Relaxed point defects in MgCrFeO4 (P4122)

Each is one defect in a periodic cell, named by the atoms that it adds and removes. Nearby atoms may have rearranged, and its site needn't be the most stable one. Unless it was free, the lattice is the bulk crystal's, which may come from another functional.

One O vacancy (Cr16Fe16Mg16O63, net moment 30 μB), relaxed in r2SCANh:
111
Lattice="5.8693 5.8693 -8.2912 5.8693 -5.8693 -8.2912 -5.8693 -5.8693 -8.2912" pbc="T T T"
Fe 7.334 -4.39 -21.754
O 4.35 -6.039 -20.796
O 7.386 -2.869 -20.622
Fe 4.005 -4.414 -19.964
O 2.863 -7.395 -18.754
O 5.948 -1.548 -18.658
Cr 7.34 -2.939 -18.64
O 2.794 -4.357 -18.523
Fe 4.396 -7.338 -17.625
Fe 4.386 -1.487 -17.623
Fe 10.273 -1.459 -17.619
O 1.52 -8.884 -16.677
O 1.514 -3.011 -16.672
O 7.362 -3.037 -16.666
Mg 0.002 -10.284 -16.577
O 1.523 -5.781 -16.582
O 4.379 -5.751 -16.592
Cr 2.93 -4.416 -16.581
O 4.369 -3.031 -16.483
Mg 5.89 -4.405 -16.437
Fe 1.477 -7.351 -15.542
Fe 1.476 -1.477 -15.548
Fe 7.337 -1.481 -15.547
O 3.008 -4.352 -14.603
O -0.098 -10.21 -14.515
O -0.094 -7.386 -14.51
Mg -1.457 -5.869 -14.509
Mg 4.395 -5.876 -14.499
O -0.096 -4.351 -14.523
O 5.762 -4.352 -14.464
Cr -1.457 -2.944 -14.516
Cr 4.403 -2.935 -14.495
O -0.09 -1.54 -14.509
O 5.77 -1.532 -14.493
Mg 4.416 0.001 -14.505
Mg 10.284 -0.017 -14.527
O 3.01 -7.392 -14.41
O 3.007 -1.52 -14.407
O 8.869 -1.543 -14.422
Fe 1.469 -4.401 -13.472
Fe 7.361 1.473 -13.457
O -1.518 -8.664 -12.575
O -1.529 -5.954 -12.45
O 4.339 -5.961 -12.452
O -1.523 -2.881 -12.54
O 4.34 -2.861 -12.53
Mg -0.003 -7.333 -12.432
Cr 2.935 -7.323 -12.429
O 1.517 -5.968 -12.424
Mg -0.001 -1.462 -12.439
Cr 2.935 -1.464 -12.438
Mg 5.866 -1.461 -12.433
Cr 8.799 -1.484 -12.447
O 1.517 -0.086 -12.388
O 4.339 -0.1 -12.442
O 7.392 -0.108 -12.421
O 1.516 -2.863 -12.338
O 7.377 -2.869 -12.326
Fe -1.479 -4.399 -11.394
Fe 4.389 -4.402 -11.394
Fe 4.384 1.477 -11.402
O -3.015 -7.393 -10.466
O 2.912 -7.334 -10.466
O 2.886 -1.561 -10.463
Mg 1.454 -5.883 -10.359
Cr 1.454 -2.951 -10.365
Cr 7.325 -2.94 -10.357
O 0.109 -1.498 -10.369
O 5.967 -1.531 -10.371
Mg 7.308 -0.009 -10.353
Cr 7.305 2.939 -10.355
O 5.966 4.358 -10.376
O -3.013 -4.353 -10.259
O 2.849 -4.354 -10.266
O 0.091 -4.348 -10.348
O 5.959 -4.345 -10.349
Mg 1.563 -0.081 -10.348
O 2.84 1.489 -10.266
O 5.942 1.525 -10.348
Fe 4.411 -1.487 -9.319
O 1.517 -3.012 -8.392
O -4.344 -5.775 -8.296
O -1.527 -5.783 -8.278
O 1.522 -5.781 -8.299
O 4.347 -5.766 -8.272
Cr -2.933 -4.417 -8.285
Mg -0.002 -4.419 -8.284
Cr 2.933 -4.42 -8.291
O 1.488 0.102 -8.333
O 4.334 0.087 -8.283
Cr 2.934 1.452 -8.289
Mg 5.863 1.455 -8.289
O -1.52 -3.005 -8.193
O 4.35 -3.018 -8.201
O 4.334 2.849 -8.197
Fe 1.463 -1.482 -7.26
O -2.862 -4.351 -6.31
O 3.013 -4.348 -6.321
O 3.002 1.51 -6.32
O -0.089 -4.344 -6.221
Cr -1.455 -2.938 -6.215
Cr 4.413 -2.921 -6.233
O -0.098 -1.52 -6.211
O 2.996 -1.506 -6.137
Fe 1.485 1.473 -5.16
O -1.523 -2.858 -4.243
Cr 2.927 -1.439 -4.153
Mg -0.006 -1.452 -4.14
O 1.515 -0.088 -4.126
O 1.51 -2.849 -4.044
Mg 1.456 -0.001 -2.066
